Relaxed surfaces of Pt3Ge2 (Cmcm)

Miller indices refer to the conventional cell with roughly a = 3.5 Å, b = 12.2 Å, c = 7.6 Å. A slab's termination, or an adsorbate's site, needn't be the most stable one. Unless it was free, the lattice is the bulk crystal's, which may come from another functional.

A (001) slab with O added as an adsorbate (16 Ge, 1 O and 24 Pt atoms), relaxed in RPBE with the first 21 atoms held:
41
Lattice="6.4509 0 0 -1.9562 6.8301 0 0 0 29.6199" pbc="T T F"
Ge 0.5 0.163 6.06
Pt 0.485 5.5 6.519
Pt 1.441 2.409 6.552
Ge 3.162 0.871 7.599
Pt 5.581 1.406 7.825
Ge 2.284 4.382 7.752
Pt 4.562 5.239 7.872
Pt 1.459 2.174 9.328
Pt 0.496 5.766 9.338
Ge -0.884 3.44 9.489
Ge 0.046 0.02 9.913
Pt 4.091 1.211 10.18
Pt 3.107 4.531 10.165
Ge 1.45 5.94 11.634
Pt -0.155 2.044 11.676
Ge 2.416 2.553 11.652
Pt -1.012 5.022 11.657
Pt 4.037 1.144 13.095
Pt 3.067 4.592 13.106
Ge 0.041 0.014 13.357
Ge 5.432 3.401 13.762
Pt 1.446 2.283 14.038
Pt 0.45 5.651 14.021
Pt 5.662 1.365 15.44
Ge 3.059 0.861 15.472
Ge 2.106 4.347 15.484
Pt 4.55 5.233 15.484
Pt 1.412 2.311 16.931
Pt 0.46 5.703 16.974
Ge 5.407 3.389 17.165
Ge 0.045 0.016 17.676
Pt 4.097 1.171 17.761
Pt 3.061 4.62 17.819
Pt -0.981 4.957 19.246
Pt -0.022 2.067 19.27
Ge 2.418 2.565 19.38
Ge 1.3 5.826 19.459
Pt 4.108 1.103 20.495
Pt 3.108 4.649 20.62
Ge 5.263 3.222 21.264
O 4.254 4.243 22.331

A (001) slab with O added as an adsorbate (16 Ge, 1 O and 24 Pt atoms), relaxed in RPBE with the first 21 atoms held:
41
Lattice="6.4509 0 0 -1.9562 6.8301 0 0 0 29.6199" pbc="T T F"
Ge 0.5 0.163 6.06
Pt 0.485 5.5 6.519
Pt 1.441 2.409 6.552
Ge 3.162 0.871 7.599
Pt 5.581 1.406 7.825
Ge 2.284 4.382 7.752
Pt 4.562 5.239 7.872
Pt 1.459 2.174 9.328
Pt 0.496 5.766 9.338
Ge -0.884 3.44 9.489
Ge 0.046 0.02 9.913
Pt 4.091 1.211 10.18
Pt 3.107 4.531 10.165
Ge 1.45 5.94 11.634
Pt -0.155 2.044 11.676
Ge 2.416 2.553 11.652
Pt -1.012 5.022 11.657
Pt 4.037 1.144 13.095
Pt 3.067 4.592 13.106
Ge 0.041 0.014 13.357
Ge 5.432 3.401 13.762
Pt 1.427 2.281 14.017
Pt 0.44 5.645 14
Ge 3.092 0.884 15.464
Pt 5.626 1.372 15.465
Ge 2.079 4.305 15.516
Pt 4.496 5.211 15.478
Pt 1.432 2.181 16.909
Pt 0.397 5.749 16.87
Ge -0.935 3.402 17.183
Ge 4.412 6.821 17.635
Pt 4.046 1.295 17.884
Pt 3.079 4.39 17.874
Pt -0.97 5.032 19.196
Ge 1.345 5.885 19.18
Pt -0.023 2.044 19.265
Ge 2.423 2.54 19.613
Pt 4.219 0.87 20.681
Pt 3.121 4.977 20.694
Ge 4.912 3.253 20.969
O 2.957 6.415 22.06

A (001) slab with CO added as an adsorbate (1 C, 16 Ge, 1 O and 24 Pt atoms), relaxed in RPBE with the first 21 atoms held:
42
Lattice="6.4509 0 0 -1.9562 6.8301 0 0 0 29.6199" pbc="T T F"
Ge 0.5 0.163 6.06
Pt 0.485 5.5 6.519
Pt 1.441 2.409 6.552
Ge 3.162 0.871 7.599
Pt 5.581 1.406 7.825
Ge 2.284 4.382 7.752
Pt 4.562 5.239 7.872
Pt 1.459 2.174 9.328
Pt 0.496 5.766 9.338
Ge -0.884 3.44 9.489
Ge 0.046 0.02 9.913
Pt 4.091 1.211 10.18
Pt 3.107 4.531 10.165
Ge 1.45 5.94 11.634
Pt -0.155 2.044 11.676
Ge 2.416 2.553 11.652
Pt -1.012 5.022 11.657
Pt 4.037 1.144 13.095
Pt 3.067 4.592 13.106
Ge 0.041 0.014 13.357
Ge 5.432 3.401 13.762
Pt 1.44 2.299 14.02
Pt 0.43 5.647 13.999
Ge 3.05 0.868 15.445
Pt 5.66 1.352 15.435
Ge 2.08 4.339 15.518
Pt 4.495 5.193 15.512
Pt 1.408 2.276 16.916
Pt 0.408 5.715 16.912
Ge 5.426 3.388 17.164
Ge 6.389 0.004 17.633
Pt 4.036 1.23 17.753
Pt 2.978 4.529 17.969
Pt -0.093 2.042 19.246
Pt -1.039 5.01 19.212
Ge 1.239 5.889 19.334
Ge 2.328 2.539 19.454
Pt 4.043 1.054 20.532
Pt 3.099 5.041 20.837
Ge 4.947 3.303 20.992
C 2.55 5.302 22.606
O 2.219 5.421 23.711

A (001) slab with CO added as an adsorbate (1 C, 16 Ge, 1 O and 24 Pt atoms), relaxed in RPBE with the first 21 atoms held:
42
Lattice="6.4509 0 0 -1.9562 6.8301 0 0 0 29.6199" pbc="T T F"
Ge 0.5 0.163 6.06
Pt 0.485 5.5 6.519
Pt 1.441 2.409 6.552
Ge 3.162 0.871 7.599
Pt 5.581 1.406 7.825
Ge 2.284 4.382 7.752
Pt 4.562 5.239 7.872
Pt 1.459 2.174 9.328
Pt 0.496 5.766 9.338
Ge -0.884 3.44 9.489
Ge 0.046 0.02 9.913
Pt 4.091 1.211 10.18
Pt 3.107 4.531 10.165
Ge 1.45 5.94 11.634
Pt -0.155 2.044 11.676
Ge 2.416 2.553 11.652
Pt -1.012 5.022 11.657
Pt 4.037 1.144 13.095
Pt 3.067 4.592 13.106
Ge 0.041 0.014 13.357
Ge 5.432 3.401 13.762
Pt 1.431 2.281 14.014
Pt 0.44 5.649 13.993
Ge 3.088 0.874 15.463
Pt 5.633 1.357 15.469
Ge 2.078 4.318 15.509
Pt 4.497 5.23 15.478
Pt 1.428 2.202 16.896
Pt 0.397 5.737 16.879
Ge -0.966 3.397 17.151
Ge 4.406 6.811 17.667
Pt 4.015 1.282 17.878
Pt 3.06 4.41 17.876
Pt -0.058 2.069 19.239
Pt -0.958 4.988 19.197
Ge 1.335 5.871 19.222
Ge 2.387 2.536 19.57
Pt 4.238 0.847 20.696
Pt 3.148 5.015 20.729
Ge 4.896 3.243 20.977
C 2.927 6.425 22.2
O 3.113 6.492 23.363

A (001) slab (16 Ge and 24 Pt atoms), relaxed in RPBE with the first 21 atoms held:
40
Lattice="6.4509 0 0 -1.9562 6.8301 0 0 0 29.6199" pbc="T T F"
Ge 0.5 0.163 6.06
Pt 0.485 5.5 6.519
Pt 1.441 2.409 6.552
Ge 3.162 0.871 7.599
Pt 5.581 1.406 7.825
Ge 2.284 4.382 7.752
Pt 4.562 5.239 7.872
Pt 1.459 2.174 9.328
Pt 0.496 5.766 9.338
Ge -0.884 3.44 9.489
Ge 0.046 0.02 9.913
Pt 4.091 1.211 10.18
Pt 3.107 4.531 10.165
Ge 1.45 5.94 11.634
Pt -0.155 2.044 11.676
Ge 2.416 2.553 11.652
Pt -1.012 5.022 11.657
Pt 4.037 1.144 13.095
Pt 3.067 4.592 13.106
Ge 0.041 0.014 13.357
Ge 5.432 3.401 13.762
Pt 1.443 2.273 14.032
Pt 0.452 5.655 14.019
Pt 5.639 1.378 15.445
Ge 3.061 0.865 15.471
Ge 2.072 4.31 15.488
Pt 4.536 5.22 15.463
Pt 1.395 2.218 16.949
Pt 0.414 5.709 16.958
Ge 5.421 3.396 17.222
Ge 4.42 6.819 17.619
Pt 4.033 1.224 17.79
Pt 3.029 4.502 17.784
Pt -0.096 2.012 19.298
Pt -1.039 5.031 19.252
Ge 1.24 5.879 19.384
Ge 2.319 2.56 19.517
Pt 4.038 1.034 20.567
Pt 3.046 4.756 20.599
Ge 4.998 3.274 21.063
